Relaxed structures: I4/mmm Bi2O2Te(103) on F-43m AlSb(110)

3 cells of Bi2O2Te(103) on 4 of AlSb(110), with [3-3-1] along [1-1-1]; the film is strained by +3.3% and +0.1% in the plane and −1.3% along its normal. The learned potential PET-MAD placed the film on the substrate, for up to three pairs of terminations. DFT then relaxed up to 6 Å on each side of the interface, with the rest of the substrate held and the rest of the film rigid, and the same atoms of each slab alone.

The interface (44 Al, 48 Bi, 48 O, 44 Sb and 24 Te atoms), relaxed in r2SCAN+rVV10:
208
Lattice="8.7189 6.1652 0 -8.7189 6.1652 0 0 0 60.48" pbc="T T F"
Sb -2.184 1.735 7.485
Sb 2.175 1.735 7.485
Sb -2.184 7.9 7.485
Sb 2.175 7.9 7.485
Al -0.007 0.486 8.295
Al -4.366 6.652 8.295
Al -0.007 6.652 8.295
Al 4.353 6.652 8.295
Al -2.177 3.056 9.812
Al 2.182 3.056 9.812
Al -2.177 9.221 9.812
Al 2.182 9.221 9.812
Sb -4.357 4.606 9.951
Sb 0.002 4.606 9.951
Sb 4.361 4.606 9.951
Sb 0.002 10.772 9.951
Al -0.001 0.02 12.11
Sb -2.178 1.57 12.065
Sb 2.181 1.571 12.065
Al -4.36 6.186 12.11
Al -0.001 6.186 12.11
Al 4.359 6.186 12.11
Sb -2.178 7.736 12.065
Sb 2.181 7.736 12.065
Al -2.18 3.083 14.268
Al 2.18 3.083 14.268
Sb -4.359 4.624 14.268
Sb 0 4.624 14.268
Sb 4.359 4.624 14.268
Al -2.18 9.248 14.268
Al 2.18 9.248 14.268
Sb 0 10.789 14.268
Al 0 0 16.447
Sb -2.18 1.541 16.447
Sb 2.18 1.541 16.447
Al -4.359 6.165 16.447
Al 0 6.165 16.447
Al 4.359 6.165 16.447
Sb -2.18 7.706 16.447
Sb 2.18 7.707 16.447
Al -2.18 3.083 18.627
Al 2.18 3.083 18.627
Sb -4.359 4.624 18.627
Sb 0 4.624 18.627
Sb 4.359 4.624 18.627
Al -2.18 9.248 18.627
Al 2.18 9.248 18.627
Sb 0 10.789 18.627
Al 0 0 20.807
Sb -2.18 1.541 20.807
Sb 2.18 1.541 20.807
Al -4.359 6.165 20.807
Al 0 6.165 20.807
Al 4.359 6.165 20.807
Sb -2.18 7.706 20.807
Sb 2.18 7.707 20.807
Al -2.18 3.083 22.986
Al 2.18 3.083 22.986
Sb -4.359 4.624 22.986
Sb 0 4.624 22.986
Sb 4.359 4.624 22.986
Al -2.18 9.248 22.986
Al 2.18 9.248 22.986
Sb 0 10.789 22.986
Al 4.362 6.206 25.133
Sb -2.166 7.641 25.086
Sb -6.545 7.68 25.117
Sb 2.17 7.691 25.141
Sb -2.163 1.566 25.205
Al -4.365 6.133 25.209
Al 0.006 6.114 25.225
Al -8.707 6.163 25.152
Al -2.166 9.39 27.056
Sb 4.292 4.55 27.195
Al 2.103 3.069 27.252
Al 2.284 9.177 27.337
Sb 0.11 10.73 27.278
Al -2.211 3.102 27.418
Sb -4.352 4.662 27.465
Sb -0.036 4.653 27.507
Sb -2.199 7.872 29.161
Al -8.633 6.163 29.389
Sb 6.497 7.425 29.364
Sb 2.423 7.559 29.448
Sb 2.135 1.721 29.495
Al 4.447 5.76 29.523
Al -4.395 6.408 29.531
Al 0.027 6.5 29.531
O 4.521 4.9 31.061
O -4.3 6.049 31.241
Te -0.126 11.017 31.756
O -4.032 2.875 31.928
Bi -2.349 9.074 31.855
Te -0.399 6.707 32.229
Bi 2.69 4.745 32.291
Bi 6.016 7.342 32.319
Bi 2.528 8.736 32.295
Bi -6.226 6.988 32.511
Te -0.182 2.743 32.56
Bi -3.321 4.806 32.744
O 3.432 2.767 33.1
O 3.262 6.785 33.097
O -5.398 4.851 33.327
O 2.117 4.753 34.595
O -6.676 6.833 34.735
O 2.063 8.853 34.737
Bi -0.121 4.68 35.237
Te 5.776 4.733 35.167
Bi -0.113 0.829 35.253
Te -2.966 6.846 35.257
Bi -0.133 8.857 35.302
Te -2.96 2.707 35.355
Bi 3.274 2.904 35.386
Bi 2.951 6.862 35.392
Bi -5.829 4.786 35.53
O 0.712 6.825 36.026
O 0.663 10.887 36.023
O 0.653 2.739 36.089
O -0.586 0.642 37.499
O -0.586 4.752 37.499
O -0.586 8.862 37.499
Bi -2.824 4.732 38.067
Bi 5.894 6.787 38.067
Bi -2.824 8.842 38.067
Te 3.081 4.743 38.19
Te -5.638 6.798 38.19
Te 3.081 8.853 38.19
Bi 0.261 2.74 38.332
Bi 0.261 6.851 38.332
Bi 0.261 10.961 38.332
O -1.977 2.703 38.892
O -1.977 6.813 38.892
O -1.977 10.923 38.892
O -3.314 4.752 40.36
O 5.405 6.807 40.36
O -3.314 8.862 40.36
Bi 3.167 2.677 40.928
Bi -5.552 4.732 40.928
Bi 3.167 6.787 40.928
Te 0.353 0.633 41.051
Te 0.353 4.743 41.051
Te 0.353 8.853 41.051
Bi -2.467 2.74 41.192
Bi 6.252 4.795 41.192
Bi -2.467 6.85 41.192
O 4.014 4.758 41.752
O -4.705 6.813 41.752
O 4.014 8.868 41.752
O 2.677 2.697 43.22
O -6.042 4.752 43.22
O 2.677 6.807 43.22
Bi 0.439 2.677 43.788
Bi 0.439 6.787 43.788
Bi 0.439 10.897 43.788
Te -2.375 4.743 43.911
Te 6.344 6.798 43.911
Te -2.375 8.853 43.911
Bi 3.524 4.795 44.052
Bi -5.195 6.851 44.052
Bi 3.524 8.905 44.052
O 1.286 4.758 44.613
O -7.433 6.813 44.613
O 1.286 8.868 44.613
O -0.051 2.697 46.081
O -0.051 6.807 46.081
O -0.051 10.917 46.081
Bi -2.289 2.677 46.648
Bi 6.43 4.732 46.648
Bi -2.289 6.787 46.648
Te 3.616 2.688 46.772
Te -5.102 4.743 46.772
Te 3.616 6.798 46.772
Bi 0.796 0.685 46.913
Bi 0.796 4.795 46.913
Bi 0.796 8.905 46.913
O -1.442 4.758 47.473
O 7.277 6.813 47.473
O -1.442 8.868 47.473
O -2.813 2.688 48.911
O 5.906 4.743 48.911
O -2.813 6.798 48.911
Bi 3.741 4.814 49.405
Bi -4.978 6.869 49.405
Bi 3.741 8.924 49.405
Te 0.881 2.548 49.649
Te 0.881 6.658 49.649
Te 0.881 10.768 49.649
Bi -1.924 4.852 49.9
Bi 6.795 6.907 49.9
Bi -1.924 8.962 49.9
O -4.22 4.773 50.31
O 4.499 6.828 50.31
O -4.22 8.883 50.31
O 3.297 4.795 51.746
O -5.421 6.85 51.746
O 3.297 8.905 51.746
Bi 1.109 0.946 52.254
Bi 1.109 5.056 52.254
Bi 1.109 9.166 52.254
Te -1.881 2.678 52.397
Te -1.881 6.788 52.397
Te -1.881 10.898 52.397
Bi -4.601 4.834 52.502
Bi 4.118 6.889 52.502
Bi -4.601 8.944 52.502
O 1.974 2.752 53.019
O -6.745 4.807 53.019
O 1.974 6.862 53.019

The strained slab of I4/mmm Bi2O2Te(103) alone (48 Bi, 48 O and 24 Te atoms), relaxed in r2SCAN+rVV10:
120
Lattice="8.7189 6.1652 0 -8.7189 6.1652 0 0 0 34.56" pbc="T T F"
O 4.689 4.808 6.715
O -4.03 6.862 6.715
O 4.689 8.918 6.715
Bi 2.544 4.846 7.266
Bi -6.175 6.901 7.266
Bi 2.544 8.957 7.266
Te -0.121 2.715 7.37
Te -0.12 6.825 7.371
Te -0.12 10.935 7.37
Bi -3.156 5.089 7.488
Bi 5.564 7.144 7.488
Bi -3.155 9.199 7.488
O 3.393 2.742 8.028
O -5.326 4.798 8.028
O 3.393 6.853 8.028
O 2.185 4.778 9.447
O -6.534 6.833 9.447
O 2.185 8.888 9.447
Bi -0.116 0.771 9.877
Bi -0.116 4.88 9.877
Bi -0.116 8.991 9.877
Te -2.918 2.506 10.104
Te 5.801 4.561 10.103
Te -2.918 6.617 10.104
Bi 2.941 2.773 10.358
Bi -5.778 4.828 10.358
Bi 2.941 6.883 10.358
O 0.781 2.692 10.868
O 0.78 6.802 10.868
O 0.78 10.912 10.868
O -0.596 0.638 12.3
O -0.596 4.749 12.3
O -0.596 8.859 12.3
Bi -2.834 4.729 12.867
Bi 5.884 6.784 12.867
Bi -2.834 8.839 12.867
Te 3.071 4.74 12.991
Te -5.648 6.795 12.991
Te 3.071 8.85 12.991
Bi 0.251 2.737 13.132
Bi 0.251 6.847 13.132
Bi 0.251 10.957 13.132
O -1.987 2.699 13.692
O -1.987 6.809 13.692
O -1.987 10.919 13.692
O -3.324 4.749 15.16
O 5.395 6.804 15.16
O -3.324 8.859 15.16
Bi 3.157 2.674 15.728
Bi -5.562 4.729 15.728
Bi 3.157 6.784 15.728
Te 0.343 0.629 15.851
Te 0.343 4.74 15.851
Te 0.343 8.85 15.851
Bi -2.477 2.737 15.992
Bi 6.242 4.792 15.992
Bi -2.477 6.847 15.992
O 4.004 4.754 16.553
O -4.715 6.809 16.553
O 4.004 8.864 16.553
O 2.667 2.693 18.021
O -6.052 4.749 18.021
O 2.667 6.804 18.021
Bi 0.429 2.674 18.588
Bi 0.429 6.784 18.588
Bi 0.429 10.894 18.588
Te -2.385 4.74 18.712
Te 6.334 6.795 18.712
Te -2.385 8.85 18.712
Bi 3.514 4.792 18.853
Bi -5.205 6.847 18.853
Bi 3.514 8.902 18.853
O 1.276 4.754 19.413
O -7.443 6.809 19.413
O 1.276 8.864 19.413
O -0.061 2.693 20.881
O -0.061 6.804 20.881
O -0.061 10.914 20.881
Bi -2.299 2.674 21.449
Bi 6.42 4.729 21.449
Bi -2.299 6.784 21.449
Te 3.606 2.685 21.572
Te -5.112 4.74 21.572
Te 3.606 6.795 21.572
Bi 0.786 0.682 21.713
Bi 0.786 4.792 21.713
Bi 0.786 8.902 21.713
O -1.452 4.754 22.274
O 7.267 6.809 22.274
O -1.452 8.864 22.274
O -2.823 2.684 23.711
O 5.896 4.739 23.711
O -2.823 6.794 23.711
Bi 3.731 4.811 24.205
Bi -4.988 6.866 24.205
Bi 3.731 8.921 24.205
Te 0.871 2.545 24.449
Te 0.871 6.655 24.449
Te 0.871 10.765 24.449
Bi -1.934 4.848 24.7
Bi 6.785 6.904 24.7
Bi -1.934 8.959 24.7
O -4.23 4.769 25.111
O 4.489 6.824 25.111
O -4.23 8.88 25.111
O 3.287 4.792 26.546
O -5.432 6.847 26.546
O 3.287 8.902 26.546
Bi 1.099 0.943 27.054
Bi 1.099 5.053 27.054
Bi 1.099 9.163 27.054
Te -1.891 2.674 27.197
Te -1.891 6.784 27.197
Te -1.891 10.894 27.197
Bi -4.611 4.83 27.302
Bi 4.107 6.885 27.302
Bi -4.611 8.94 27.302
O 1.964 2.748 27.819
O -6.755 4.803 27.819
O 1.964 6.859 27.819
